Relaxed point defects in SrGaSbO (R3m)

Each is one defect in a periodic cell, named by the atoms that it adds and removes. Nearby atoms may have rearranged, and its site needn't be the most stable one. Unless it was free, the lattice is the bulk crystal's, which may come from another functional.

Sb in place of one Sr atom (Ga12O12Sb13Sr11, charge -5), loosely relaxed in r2SCAN+rVV10:
48
Lattice="-8.4004 2.425 -6.119 -2.1001 -8.4874 -6.119 -10.5005 1.2125 6.119" pbc="T T T"
Sb -12.584 -4.859 -9.701
Ga -10.415 -6.008 -8.763
O -10.375 -5.989 -6.878
O -6.296 -6.006 -6.757
O -8.351 -2.452 -6.752
O -12.5 -2.635 -6.638
Sr -12.503 -4.952 -6.098
Sr -8.337 -4.814 -6.141
Sr -16.669 -4.749 -6.118
Sr -10.528 -1.238 -6.039
Sb -18.814 -3.586 -3.629
Sb -14.628 -3.604 -3.553
Sb -8.402 0.023 -3.57
Sb -8.317 -7.193 -3.539
Sb -2.085 -3.657 -3.54
Sb -10.397 -3.599 -3.541
Sb -6.147 -3.547 -3.484
Sb -4.217 0.028 -3.548
Sb -16.744 0.052 -3.546
Sb -12.586 0.016 -3.402
Ga -12.522 -4.876 -2.47
Ga -16.741 -4.824 -2.504
Ga -8.25 -4.755 -2.487
Ga -18.851 -1.172 -2.499
Ga -4.123 -4.93 -2.388
Ga -14.694 -1.203 -2.411
Ga -10.433 -1.176 -2.435
Ga -6.333 -1.1 -2.377
Ga -12.54 2.48 -2.437
Ga -2.585 -1.487 -2.041
O -3.901 -2.249 -0.866
O -12.455 -4.263 -0.745
O -16.216 2.265 -0.747
O -8.218 -4.741 -0.627
O -10.478 -1.143 -0.559
O -12.528 2.417 -0.561
O -14.749 -1.237 -0.541
O -6.434 -1.021 -0.507
Sb -0.907 -0.536 -0.326
Sr -5.934 -3.426 -0.064
Sr -14.622 -3.718 0.001
Sr -10.353 -3.571 -0.002
Sr -16.835 0.115 -0.001
Sr -8.444 0.136 0.024
Sr -12.625 -0.007 0.096
Sr -4.237 -0.01 0.083
Sb -10.42 1.269 2.467
Ga -8.391 0.094 3.653

Sb in place of one Sr atom (Ga12O12Sb13Sr11, charge -2, atomic moments summing to 0.5 μB), loosely relaxed in r2SCAN+rVV10:
48
Lattice="-8.4004 2.425 -6.119 -2.1001 -8.4874 -6.119 -10.5005 1.2125 6.119" pbc="T T T"
Sb -12.608 -4.88 -9.672
Sb -8.39 -4.81 -9.581
Ga -10.497 -6.066 -8.625
Ga -8.404 -2.405 -8.557
O -10.513 -6.072 -6.732
O -6.326 -6.045 -6.709
O -12.587 -2.495 -6.705
O -8.408 -2.432 -6.686
Sr -12.62 -4.902 -6.083
Sr -8.428 -4.854 -6.116
Sr -4.248 -4.865 -6.09
Sr -16.843 -4.769 -6.143
Sr -6.333 -1.251 -6.091
Sr -14.63 -1.177 -6.122
Sr -10.521 -1.234 -6.086
Sb -2.108 -3.666 -3.554
Sb -14.728 -3.623 -3.555
Sb -16.793 -0.053 -3.563
Sb -8.431 0 -3.551
Sb -4.242 0.029 -3.558
Sb -8.398 -7.269 -3.535
Sb -10.495 -3.632 -3.537
Sb -6.263 -3.615 -3.519
Sb -12.622 -0.005 -3.483
Ga -4.178 -4.907 -2.456
Ga -16.81 -4.833 -2.459
Ga -12.625 -4.833 -2.532
Ga -8.374 -4.826 -2.486
Ga -14.711 -1.225 -2.457
Ga -10.49 -1.207 -2.45
Ga -6.338 -1.168 -2.449
Ga -2.19 -1.244 -2.427
Ga -12.593 2.442 -2.447
O -12.682 -4.6 -0.68
O -2.592 -1.475 -0.67
O -16.651 2.239 -0.69
O -8.264 -4.768 -0.633
O -14.73 -1.232 -0.589
O -10.524 -1.226 -0.583
O -6.354 -1.174 -0.579
O -12.624 2.418 -0.58
Sb -11.767 -6.841 -0.33
Sr -10.47 -3.712 -0.026
Sr -12.634 -0.016 0.022
Sr -8.456 0.003 0.031
Sr -4.25 0.017 0.031
Sb -10.576 1.174 2.627
Ga -8.395 -0.052 3.561

Sb in place of one Ga atom (Ga11O12Sb13Sr12, charge +2), loosely relaxed in r2SCAN+rVV10:
48
Lattice="-8.4004 2.425 -6.119 -2.1001 -8.4874 -6.119 -10.5005 1.2125 6.119" pbc="T T T"
Sb -12.738 -4.802 -9.688
Sb -10.455 -6.042 -8.732
O -10.47 -6.057 -6.766
O -6.265 -6.071 -6.688
O -12.621 -2.439 -6.71
O -8.39 -2.391 -6.684
Sr -16.803 -4.863 -6.147
Sr -12.663 -4.83 -6.07
Sr -8.321 -4.804 -6.07
Sr -14.736 -1.239 -6.106
Sr -10.541 -1.206 -6.132
Sb -8.394 -7.258 -3.555
Sb -10.489 -3.635 -3.559
Sb -8.43 -0.149 -3.564
Sb -14.707 -3.639 -3.533
Sb -6.305 -3.645 -3.527
Sb -2.108 -3.645 -3.53
Sb -18.721 -3.525 -3.547
Sb -16.803 -0.012 -3.531
Sb -12.624 -0.007 -3.538
Sb -4.214 0.006 -3.533
Ga -12.588 -4.843 -2.488
Ga -8.405 -4.845 -2.461
Ga -14.704 -1.217 -2.466
Ga -10.588 -1.237 -2.455
Ga -12.664 2.372 -2.451
Ga -16.718 -4.899 -2.42
Ga -4.198 -4.795 -2.442
Ga -6.248 -1.243 -2.445
Ga -18.908 -1.104 -2.414
O -12.588 -4.855 -0.626
O -8.42 -4.863 -0.604
O -14.683 -1.205 -0.608
O -10.508 -1.215 -0.607
O -6.317 -1.233 -0.594
O -2.099 -1.21 -0.632
O -16.796 2.434 -0.629
O -12.601 2.419 -0.602
Sr -14.666 -3.614 -0.019
Sr -10.513 -3.635 -0.029
Sr -8.412 -0.079 0.048
Sr -16.76 0.015 -0.018
Sr -12.606 -0.003 0.024
Sr -4.216 -0.036 -0.015
Sb -10.497 1.216 2.557
Ga -12.602 0.008 3.627
Ga -8.387 0.005 3.628
Sr -10.503 1.208 5.994

Sr in place of one O atom (Ga12O11Sb12Sr13, charge +2), loosely relaxed in r2SCAN+rVV10:
48
Lattice="-8.4004 2.425 -6.119 -2.1001 -8.4874 -6.119 -10.5005 1.2125 6.119" pbc="T T T"
Sb -12.51 -4.892 -9.558
Sb -8.485 -4.894 -9.554
Ga -10.493 -6.058 -8.101
O -6.136 -6.073 -6.77
O -12.621 -2.313 -6.778
O -8.325 -2.273 -6.771
Sr -13.037 -4.597 -6.223
Sr -7.933 -4.576 -6.249
Sr -16.907 -4.834 -6.112
Sr -10.487 -1.194 -6.143
Sr -8.441 2.399 -6.094
Sr -10.497 -6.051 -4.849
Sb -2.097 -3.653 -3.581
Sb -14.73 -3.606 -3.556
Sb -6.257 -3.616 -3.583
Sb -16.785 -0.044 -3.553
Sb -4.218 0.015 -3.577
Sb -8.253 -7.354 -3.542
Sb -10.492 -3.475 -3.543
Sb -12.625 -0.015 -3.544
Sb -8.387 0.096 -3.441
Ga -16.786 -4.852 -2.515
Ga -12.628 -4.843 -2.546
Ga -8.337 -4.812 -2.533
Ga -4.172 -4.843 -2.523
Ga -2.243 -1.289 -2.467
Ga -18.9 -1.189 -2.516
Ga -14.699 -1.216 -2.462
Ga -6.28 -1.197 -2.522
Ga -10.515 -1.085 -2.462
Ga -12.501 2.349 -2.465
O -12.572 -4.914 -0.696
O -8.403 -4.857 -0.681
O -6.211 -1.292 -0.658
O -16.839 2.478 -0.696
O -10.573 -1.338 -0.617
O -14.728 -1.233 -0.609
O -2.126 -1.227 -0.624
O -12.746 2.418 -0.619
Sr -8.394 -0.508 -0.098
Sr -14.601 -3.656 -0.012
Sr -10.537 -3.741 0.005
Sr -6.292 -3.637 -0.018
Sr -12.646 -0.03 -0.021
Sr -4.179 0.002 -0.022
Sr -16.763 0.093 -0.012
Sb -10.671 1.114 2.582
Ga -8.409 -0.026 3.572

Sr in place of one O atom (Ga12O11Sb12Sr13, charge -2), loosely relaxed in r2SCAN+rVV10:
48
Lattice="-8.4004 2.425 -6.119 -2.1001 -8.4874 -6.119 -10.5005 1.2125 6.119" pbc="T T T"
Sb -8.554 -4.985 -9.531
Sb -12.354 -4.92 -9.462
Ga -10.567 -6.216 -7.762
O -6.079 -6.027 -6.852
O -12.628 -2.327 -6.777
O -8.335 -2.333 -6.776
Sr -16.899 -4.828 -6.273
Sr -12.96 -4.698 -6.171
Sr -7.976 -4.689 -6.186
Sr -10.503 -1.248 -6.133
Sr -10.49 -6.27 -4.653
Sb -7.85 -7.142 -3.623
Sb -2.098 -3.659 -3.552
Sb -14.722 -3.535 -3.585
Sb -6.172 -3.486 -3.626
Sb -12.584 -0.008 -3.551
Sb -4.271 0.046 -3.594
Sb -10.552 -3.517 -3.516
Sb -16.812 -0.113 -3.55
Sb -8.455 0.132 -3.373
Ga -16.783 -4.783 -2.605
Ga -8.274 -4.75 -2.638
Ga -4.214 -4.882 -2.528
Ga -12.714 -4.808 -2.506
Ga -18.916 -1.304 -2.537
Ga -2.336 -1.289 -2.456
Ga -14.691 -1.164 -2.494
Ga -6.347 -1.124 -2.525
Ga -12.378 2.35 -2.468
Ga -10.52 -1.143 -2.429
O -16.829 2.464 -0.841
O -8.378 -4.809 -0.748
O -6.221 -1.294 -0.654
O -12.603 -4.885 -0.636
O -10.581 -1.411 -0.572
O -2.189 -1.265 -0.595
O -14.685 -1.186 -0.626
O -12.746 2.422 -0.622
Sr -16.771 0.097 -0.094
Sr -4.222 0.061 -0.067
Sr -10.513 -3.78 0.034
Sr -14.619 -3.607 0.012
Sr -6.296 -3.639 -0.037
Sr -8.425 -0.484 0.021
Sr -12.595 0.013 0
Sb -10.933 1.283 2.634
Ga -8.379 0.026 3.354
Sr -10.545 1.161 6.049

Sr in place of one O atom (Ga12O11Sb12Sr13, charge -4), loosely relaxed in r2SCAN+rVV10:
48
Lattice="-8.4004 2.425 -6.119 -2.1001 -8.4874 -6.119 -10.5005 1.2125 6.119" pbc="T T T"
Sb -8.506 -4.942 -9.55
Sb -12.219 -5.083 -9.358
Ga -10.251 -6.122 -7.746
O -6.168 -5.994 -6.924
O -12.805 -2.352 -6.869
O -8.39 -2.165 -6.939
Sr -10.656 -1.132 -6.442
Sr -8.001 -4.477 -6.261
Sr -16.865 -4.826 -6.161
Sr -12.889 -4.691 -6.168
Sr -4.188 -4.919 -6.102
Sr -6.317 -1.191 -6.093
Sr -8.481 2.329 -6.11
Sr -10.143 -6.239 -4.173
Sb -10.457 -3.277 -4.238
Sb -7.043 -6.592 -3.701
Sb -2.338 -3.698 -3.618
Sb -12.663 0.001 -3.586
Sb -4.275 0.101 -3.645
Sb -14.453 -3.703 -3.507
Sb -6.479 -3.398 -3.505
Sb -16.797 -0.005 -3.54
Sb -8.54 0.252 -3.337
Ga -16.681 -4.703 -2.672
Ga -18.976 -1.151 -2.67
Ga -4.542 -4.994 -2.619
Ga -14.762 -1.308 -2.551
Ga -10.583 -1.316 -2.639
Ga -6.409 -1.018 -2.534
Ga -12.414 2.318 -2.457
Ga -12.185 -5.067 -2.341
Ga -8.636 -4.813 -2.192
O -10.687 -1.567 -0.769
O -2.219 -1.135 -0.766
O -14.791 -1.284 -0.674
O -6.323 -1.192 -0.645
O -12.744 2.33 -0.601
O -12.714 -4.982 -0.441
O -16.9 2.339 -0.45
O -8.36 -4.766 -0.282
Sr -4.293 0.101 -0.151
Sr -8.618 -0.514 -0.117
Sr -12.691 -0.123 -0.114
Sr -6.321 -3.577 0.046
Sr -10.613 -3.837 0.158
Sb -10.639 0.781 2.314
Ga -12.766 0.002 3.478
Ga -8.175 0.05 3.786

Sr in place of one O atom (Ga12O11Sb12Sr13, charge +1, atomic moments summing to 0.3 μB), loosely relaxed in r2SCAN+rVV10:
48
Lattice="-8.4004 2.425 -6.119 -2.1001 -8.4874 -6.119 -10.5005 1.2125 6.119" pbc="T T T"
Sb -12.498 -4.898 -9.552
Sb -8.489 -4.91 -9.594
Ga -10.545 -6.053 -7.99
O -6.135 -6.073 -6.787
O -12.632 -2.312 -6.784
O -8.309 -2.262 -6.8
Sr -7.96 -4.573 -6.276
Sr -12.999 -4.636 -6.237
Sr -16.91 -4.814 -6.101
Sr -10.482 -1.232 -6.142
Sr -8.444 2.386 -6.088
Sr -10.528 -6.065 -4.875
Sb -2.099 -3.657 -3.582
Sb -14.711 -3.605 -3.556
Sb -6.245 -3.611 -3.592
Sb -16.777 -0.03 -3.561
Sb -4.209 0.01 -3.573
Sb -8.262 -7.339 -3.539
Sb -10.498 -3.49 -3.52
Sb -12.609 0.001 -3.546
Sb -8.383 0.099 -3.448
Ga -4.175 -4.857 -2.527
Ga -16.794 -4.838 -2.535
Ga -12.622 -4.85 -2.525
Ga -8.336 -4.809 -2.545
Ga -2.241 -1.299 -2.452
Ga -18.891 -1.212 -2.544
Ga -14.684 -1.203 -2.47
Ga -6.291 -1.192 -2.532
Ga -10.509 -1.094 -2.467
Ga -12.502 2.366 -2.465
O -12.582 -4.916 -0.67
O -8.387 -4.849 -0.686
O -6.215 -1.28 -0.667
O -16.83 2.474 -0.679
O -10.585 -1.379 -0.625
O -14.7 -1.213 -0.615
O -2.139 -1.249 -0.606
O -12.773 2.445 -0.623
Sr -8.434 -0.481 -0.126
Sr -10.53 -3.76 0.015
Sr -14.611 -3.643 -0.016
Sr -6.289 -3.626 -0.023
Sr -12.606 0.001 -0.018
Sr -4.188 0.008 -0.024
Sr -16.754 0.086 -0.011
Sb -10.667 1.111 2.634
Ga -8.406 -0.018 3.585

Sr in place of one O atom (Ga12O11Sb12Sr13, charge -1, atomic moments summing to 0.3 μB), loosely relaxed in r2SCAN+rVV10:
48
Lattice="-8.4004 2.425 -6.119 -2.1001 -8.4874 -6.119 -10.5005 1.2125 6.119" pbc="T T T"
Sb -8.513 -4.924 -9.571
Sb -12.312 -5.033 -9.417
Ga -10.341 -6.125 -7.83
O -6.09 -6.046 -6.941
O -12.693 -2.383 -6.781
O -8.382 -2.275 -6.797
Sr -7.917 -4.588 -6.277
Sr -16.885 -4.783 -6.213
Sr -12.902 -4.748 -6.171
Sr -10.565 -1.24 -6.192
Sr -4.153 -4.914 -6.091
Sr -8.482 2.345 -6.117
Sr -10.167 -6.365 -4.45
Sb -7.185 -6.657 -3.758
Sb -14.698 -3.582 -3.654
Sb -2.185 -3.704 -3.565
Sb -10.624 -3.513 -3.621
Sb -6.26 -3.446 -3.556
Sb -12.681 -0.016 -3.57
Sb -4.248 0.041 -3.626
Sb -16.824 0.032 -3.505
Sb -8.483 0.149 -3.384
Ga -16.753 -4.793 -2.674
Ga -12.695 -4.936 -2.6
Ga -18.921 -1.2 -2.553
Ga -4.308 -4.954 -2.532
Ga -8.375 -4.665 -2.51
Ga -2.286 -1.294 -2.52
Ga -14.771 -1.227 -2.502
Ga -10.606 -1.157 -2.501
Ga -6.348 -1.078 -2.524
Ga -12.465 2.325 -2.459
O -12.649 -4.952 -0.735
O -2.193 -1.259 -0.663
O -8.457 -4.73 -0.641
O -10.685 -1.406 -0.642
O -14.758 -1.297 -0.64
O -6.286 -1.247 -0.646
O -12.761 2.38 -0.613
O -16.888 2.395 -0.471
Sr -8.531 -0.518 -0.12
Sr -4.246 0.029 -0.128
Sr -10.622 -3.769 0.019
Sr -6.32 -3.618 -0.025
Sr -12.711 -0.049 -0.026
Sr -16.806 0.053 0.013
Sb -10.731 1.07 2.536
Ga -8.206 0.119 3.768

Sr in place of one O atom (Ga12O11Sb12Sr13, charge -3, atomic moments summing to 0.5 μB), loosely relaxed in r2SCAN+rVV10:
48
Lattice="-8.4004 2.425 -6.119 -2.1001 -8.4874 -6.119 -10.5005 1.2125 6.119" pbc="T T T"
Sb -8.527 -4.96 -9.553
Sb -12.22 -5.062 -9.389
Ga -10.276 -6.108 -7.76
O -6.128 -6.005 -6.935
O -12.782 -2.343 -6.892
O -8.413 -2.228 -6.881
Sr -10.643 -1.191 -6.375
Sr -12.891 -4.671 -6.201
Sr -7.984 -4.529 -6.25
Sr -16.85 -4.852 -6.118
Sr -6.331 -1.199 -6.082
Sr -10.083 -6.291 -4.248
Sb -10.593 -3.344 -4.038
Sb -7.014 -6.61 -3.741
Sb -2.282 -3.712 -3.622
Sb -14.588 -3.633 -3.601
Sb -12.656 -0.013 -3.572
Sb -4.271 0.05 -3.628
Sb -6.521 -3.416 -3.485
Sb -16.835 0.013 -3.509
Sb -8.524 0.245 -3.343
Ga -16.721 -4.752 -2.676
Ga -4.524 -4.962 -2.644
Ga -12.448 -4.94 -2.592
Ga -10.567 -1.256 -2.567
Ga -2.262 -1.261 -2.609
Ga -18.968 -1.196 -2.627
Ga -14.77 -1.25 -2.535
Ga -6.414 -1.039 -2.516
Ga -12.405 2.316 -2.469
Ga -8.617 -4.927 -2.178
O -12.628 -4.94 -0.689
O -10.665 -1.484 -0.692
O -14.775 -1.291 -0.66
O -2.194 -1.194 -0.743
O -6.314 -1.185 -0.627
O -12.717 2.336 -0.608
O -16.887 2.341 -0.443
O -8.347 -4.789 -0.281
Sr -8.577 -0.481 -0.088
Sr -12.687 -0.094 -0.068
Sr -4.258 0.065 -0.148
Sr -14.65 -3.706 -0.013
Sr -6.315 -3.572 0.024
Sr -0.061 -0.071 -0.046
Sr -10.584 -3.814 0.094
Sb -10.65 0.954 2.462
Ga -8.145 0.076 3.804

Sr in place of one Sb atom (Ga12O12Sb11Sr13, charge +1), relaxed in r2SCAN+rVV10:
48
Lattice="-8.4004 2.425 -6.119 -2.1001 -8.4874 -6.119 -10.5005 1.2125 6.119" pbc="T T T"
Sb -12.44 -4.909 -9.708
Ga -10.146 -5.866 -8.246
O -6.354 -5.985 -6.757
O -12.612 -2.489 -6.773
O -8.347 -2.518 -6.773
O -10.522 -6.08 -6.427
Sr -16.503 -4.885 -6.188
Sr -10.524 -1.354 -6.181
Sr -4.217 -4.864 -6.096
Sr -14.653 -1.187 -6.108
Sr -6.317 -1.225 -6.101
Sr -12.566 -4.869 -6.049
Sr -8.386 -4.843 -5.924
Sr -19.406 -3.934 -4.63
Sb -2.045 -3.83 -3.594
Sb -12.606 -0.005 -3.583
Sb -4.338 0.142 -3.596
Sb -8.372 0.161 -3.594
Sb -6.285 -3.632 -3.498
Sb -8.365 -7.274 -3.431
Sb -14.614 -3.667 -3.401
Sb -10.486 -3.606 -3.426
Sb -16.771 0.103 -3.408
Ga -2.282 -1.321 -2.66
Ga -12.456 2.403 -2.551
Ga -4.202 -4.93 -2.52
Ga -16.939 -4.589 -2.493
Ga -18.723 -1.467 -2.51
Ga -6.368 -1.179 -2.524
Ga -10.448 -1.074 -2.549
Ga -8.378 -4.836 -2.381
Ga -14.663 -1.193 -2.444
Ga -12.47 -4.922 -2.296
O -2.445 -1.416 -0.799
O -6.359 -1.197 -0.659
O -10.464 -1.059 -0.674
O -12.45 2.378 -0.676
O -14.694 -1.214 -0.574
O -8.416 -4.86 -0.489
O -12.332 -5.081 -0.41
O -16.861 2.772 -0.413
Sr -0.48 -0.279 -0.303
Sr -10.381 -3.362 -0.065
Sr -4.334 0.04 -0.058
Sr -12.594 0.003 -0.032
Sr -8.395 0.034 0.071
Sb -10.549 1.186 2.623
Ga -8.397 0.156 3.82

Sr in place of one Sb atom (Ga12O12Sb11Sr13, charge +3), loosely relaxed in r2SCAN+rVV10:
48
Lattice="-8.4004 2.425 -6.119 -2.1001 -8.4874 -6.119 -10.5005 1.2125 6.119" pbc="T T T"
Sb -12.432 -4.837 -9.716
Ga -10.213 -5.892 -8.584
Ga -6.458 -5.966 -8.533
Ga -8.398 -2.61 -8.537
O -10.351 -5.975 -6.743
O -6.358 -6.049 -6.692
O -12.657 -2.479 -6.731
O -8.417 -2.486 -6.697
Sr -16.368 -5.069 -6.221
Sr -12.457 -4.87 -6.109
Sr -4.241 -4.865 -6.073
Sr -10.58 -1.305 -6.146
Sr -6.332 -1.251 -6.069
Sr -14.742 -1.241 -6.061
Sr -8.368 -4.833 -5.932
Sr -18.917 -3.652 -5.066
Sb -2.105 -3.754 -3.574
Sb -12.644 -0.03 -3.614
Sb -4.299 0.049 -3.57
Sb -8.307 0.142 -3.594
Sb -8.338 -7.328 -3.428
Sb -14.712 -3.678 -3.432
Sb -6.441 -3.72 -3.394
Sb -10.516 -3.559 -3.43
Sb -16.842 0.007 -3.436
Ga -10.463 -0.997 -2.562
Ga -12.396 2.348 -2.568
Ga -4.269 -4.876 -2.47
Ga -6.358 -1.262 -2.47
Ga -14.72 -1.226 -2.42
Ga -12.521 -4.898 -2.279
Ga -8.569 -4.948 -2.27
O -2.349 -1.361 -0.741
O -10.446 -0.907 -0.696
O -12.31 2.318 -0.702
O -14.716 -1.226 -0.557
O -6.373 -1.242 -0.612
O -12.289 -5.019 -0.401
O -8.695 -5.023 -0.363
O -16.787 2.767 -0.404
Sr -0.405 -0.241 -0.157
Sr -10.469 -3.152 -0.102
Sr -12.606 -0.001 -0.003
Sr -4.319 -0.027 -0.03
Sr -8.341 0.134 0.008
Sb -10.476 1.223 2.642
Ga -12.688 -0.055 3.528
Ga -8.397 0.085 3.838

Sr in place of one Sb atom (Ga12O12Sb11Sr13, charge -1), relaxed in r2SCAN+rVV10:
48
Lattice="-8.4004 2.425 -6.119 -2.1001 -8.4874 -6.119 -10.5005 1.2125 6.119" pbc="T T T"
Sb -12.424 -4.854 -9.633
Ga -8.394 -3.003 -8.806
Ga -10.252 -5.796 -8.191
Ga -6.49 -5.804 -8.184
O -8.381 -2.651 -6.909
O -12.612 -2.4 -6.774
O -10.608 -6.069 -6.37
O -6.08 -6.127 -6.389
Sr -16.49 -4.891 -6.361
Sr -10.442 -1.311 -6.264
Sr -6.392 -1.303 -6.2
Sr -12.611 -4.804 -6.048
Sr -8.373 -4.904 -5.916
Sr -18.887 -4.642 -4.197
Sb -12.591 -0.036 -3.592
Sb -8.41 0.107 -3.618
Sb -8.37 -7.31 -3.482
Sb -2.055 -3.666 -3.547
Sb -14.807 -3.642 -3.509
Sb -10.482 -3.606 -3.506
Sb -6.305 -3.601 -3.525
Sb -16.885 0.083 -3.444
Ga -6.325 -1.14 -2.569
Ga -12.431 2.389 -2.595
Ga -12.617 -4.775 -2.506
Ga -8.389 -4.833 -2.458
Ga -4.194 -4.839 -2.53
Ga -14.749 -1.169 -2.536
Ga -10.457 -1.149 -2.53
O -2.274 -1.285 -0.741
O -14.724 -1.18 -0.661
O -10.483 -1.177 -0.659
O -6.327 -1.163 -0.694
O -12.434 2.351 -0.716
O -8.399 -4.867 -0.577
O -12.555 -4.833 -0.625
O -16.848 2.755 -0.465
Sr -0.35 0.023 -0.259
Sr -6.29 -3.581 -0.017
Sr -10.487 -3.55 0.021
Sr -12.613 -0.034 -0.036
Sr -8.42 0.001 0.032
Sr -4.249 -0.036 0.014
Sr -14.616 -3.572 0.07
Sb -14.775 1.339 2.436
Sb -10.547 1.239 2.591
Ga -12.737 -0.025 3.5
Ga -8.427 0.104 3.757

Sr in place of one Sb atom (Ga12O12Sb11Sr13, charge +2, atomic moments summing to 0.6 μB), relaxed in r2SCAN+rVV10:
48
Lattice="-8.4004 2.425 -6.119 -2.1001 -8.4874 -6.119 -10.5005 1.2125 6.119" pbc="T T T"
Sb -12.479 -4.858 -9.708
Ga -10.168 -5.877 -8.609
Ga -6.454 -5.892 -8.559
Ga -8.322 -2.653 -8.57
O -10.371 -5.992 -6.746
O -6.356 -6.025 -6.711
O -12.64 -2.487 -6.739
O -8.391 -2.497 -6.721
Sr -16.386 -5.043 -6.208
Sr -10.555 -1.323 -6.153
Sr -12.464 -4.887 -6.133
Sr -4.24 -4.865 -6.07
Sr -14.717 -1.225 -6.07
Sr -6.333 -1.245 -6.074
Sr -8.377 -4.837 -5.946
Sr -18.952 -3.67 -4.996
Sb -2.093 -3.779 -3.554
Sb -12.646 -0.029 -3.609
Sb -8.346 0.102 -3.589
Sb -4.318 0.079 -3.554
Sb -8.373 -7.304 -3.42
Sb -14.665 -3.697 -3.405
Sb -6.411 -3.704 -3.408
Sb -10.511 -3.598 -3.416
Sb -16.828 0.067 -3.411
Ga -10.47 -1.038 -2.573
Ga -12.434 2.363 -2.577
Ga -4.256 -4.894 -2.484
Ga -6.362 -1.243 -2.486
Ga -14.711 -1.22 -2.441
Ga -12.496 -4.911 -2.275
Ga -8.52 -4.919 -2.267
O -2.363 -1.367 -0.732
O -10.464 -0.936 -0.699
O -12.346 2.318 -0.703
O -14.719 -1.227 -0.573
O -6.37 -1.222 -0.622
O -12.294 -5.025 -0.39
O -8.663 -5.002 -0.355
O -16.799 2.771 -0.393
Sr -10.458 -3.178 -0.084
Sr -0.415 -0.243 -0.132
Sr -12.614 -0.007 -0.011
Sr -4.322 0.001 -0.031
Sr -8.359 0.132 -0.011
Sb -10.51 1.205 2.67
Ga -12.717 -0.071 3.53
Ga -8.4 0.117 3.841

Sr in place of one Ga atom (Ga11O12Sb12Sr13, charge -1), loosely relaxed in r2SCAN+rVV10:
48
Lattice="-8.4004 2.425 -6.119 -2.1001 -8.4874 -6.119 -10.5005 1.2125 6.119" pbc="T T T"
Sb -12.868 -4.7 -9.901
Sr -10.593 -6.114 -8.516
O -6.355 -6.007 -6.824
O -8.378 -2.505 -6.818
O -12.59 -2.481 -6.734
O -10.513 -6.072 -6.289
Sr -16.781 -4.827 -6.167
Sr -10.488 -1.279 -6.186
Sr -8.386 -4.845 -5.992
Sr -12.626 -4.844 -5.936
Sb -18.735 -3.54 -3.796
Sb -8.4 -0.305 -3.778
Sb -2.107 -3.662 -3.554
Sb -12.556 0.029 -3.557
Sb -4.224 0.003 -3.557
Sb -8.423 -7.281 -3.494
Sb -14.666 -3.622 -3.532
Sb -10.515 -3.647 -3.494
Sb -6.22 -3.594 -3.52
Sb -16.768 0.019 -3.534
Ga -16.817 -4.801 -2.566
Ga -18.865 -1.249 -2.56
Ga -12.588 -4.874 -2.459
Ga -4.198 -4.89 -2.485
Ga -8.336 -4.809 -2.513
Ga -14.642 -1.178 -2.508
Ga -10.473 -1.21 -2.484
Ga -6.331 -1.196 -2.484
Ga -2.16 -1.245 -2.464
Ga -12.595 2.454 -2.482
O -8.329 -4.808 -0.653
O -12.605 -4.853 -0.598
O -2.163 -1.251 -0.603
O -14.66 -1.192 -0.643
O -10.468 -1.171 -0.616
O -6.339 -1.182 -0.614
O -16.803 2.415 -0.6
O -12.549 2.432 -0.615
Sr -14.729 -3.622 -0.072
Sr -16.798 -0.037 -0.07
Sr -4.25 0.042 -0.069
Sr -10.469 -3.63 -0.047
Sr -6.267 -3.622 -0.021
Sr -12.585 0.009 -0.008
Sr -0.034 -0.023 -0.008
Sr -8.404 -0.029 0.18
Sb -10.571 1.172 2.632
Ga -8.419 0.02 3.659

Ga in place of one O atom (Ga13O11Sb12Sr12, charge +1), relaxed in r2SCAN+rVV10:
48
Lattice="-8.4004 2.425 -6.119 -2.1001 -8.4874 -6.119 -10.5005 1.2125 6.119" pbc="T T T"
Sb -12.537 -4.878 -9.606
Sb -8.483 -4.893 -9.598
Ga -10.51 -6.077 -8.166
O -6.186 -6.066 -6.783
O -12.616 -2.345 -6.788
O -8.343 -2.328 -6.782
Sr -12.901 -4.676 -6.193
Sr -8.1 -4.678 -6.211
Sr -10.486 -1.202 -6.165
Sr -16.882 -4.832 -6.149
Sr -8.418 2.411 -6.119
Ga -10.508 -6.069 -4.891
Sb -8.363 -7.304 -3.641
Sb -2.091 -3.657 -3.599
Sb -14.729 -3.604 -3.576
Sb -10.505 -3.598 -3.631
Sb -6.264 -3.619 -3.605
Sb -16.786 -0.039 -3.577
Sb -12.604 -0.007 -3.551
Sb -4.209 0.019 -3.6
Sb -8.39 0.059 -3.494
Ga -12.625 -4.844 -2.561
Ga -8.356 -4.828 -2.559
Ga -16.8 -4.839 -2.53
Ga -4.18 -4.848 -2.536
Ga -2.174 -1.255 -2.518
Ga -18.894 -1.209 -2.529
Ga -14.695 -1.207 -2.484
Ga -6.282 -1.2 -2.539
Ga -10.503 -1.145 -2.499
Ga -12.543 2.383 -2.5
O -12.581 -4.895 -0.704
O -8.395 -4.854 -0.701
O -6.232 -1.272 -0.672
O -2.093 -1.211 -0.664
O -16.826 2.461 -0.707
O -10.535 -1.324 -0.647
O -14.71 -1.221 -0.626
O -12.719 2.438 -0.647
Sr -8.39 -0.345 -0.076
Sr -14.636 -3.652 -0.034
Sr -10.521 -3.721 -0.032
Sr -6.296 -3.638 -0.044
Sr -12.621 -0.016 -0.045
Sr -4.181 0.006 -0.045
Sr -16.778 0.06 -0.035
Sb -10.564 1.177 2.49
Ga -8.404 -0.018 3.556
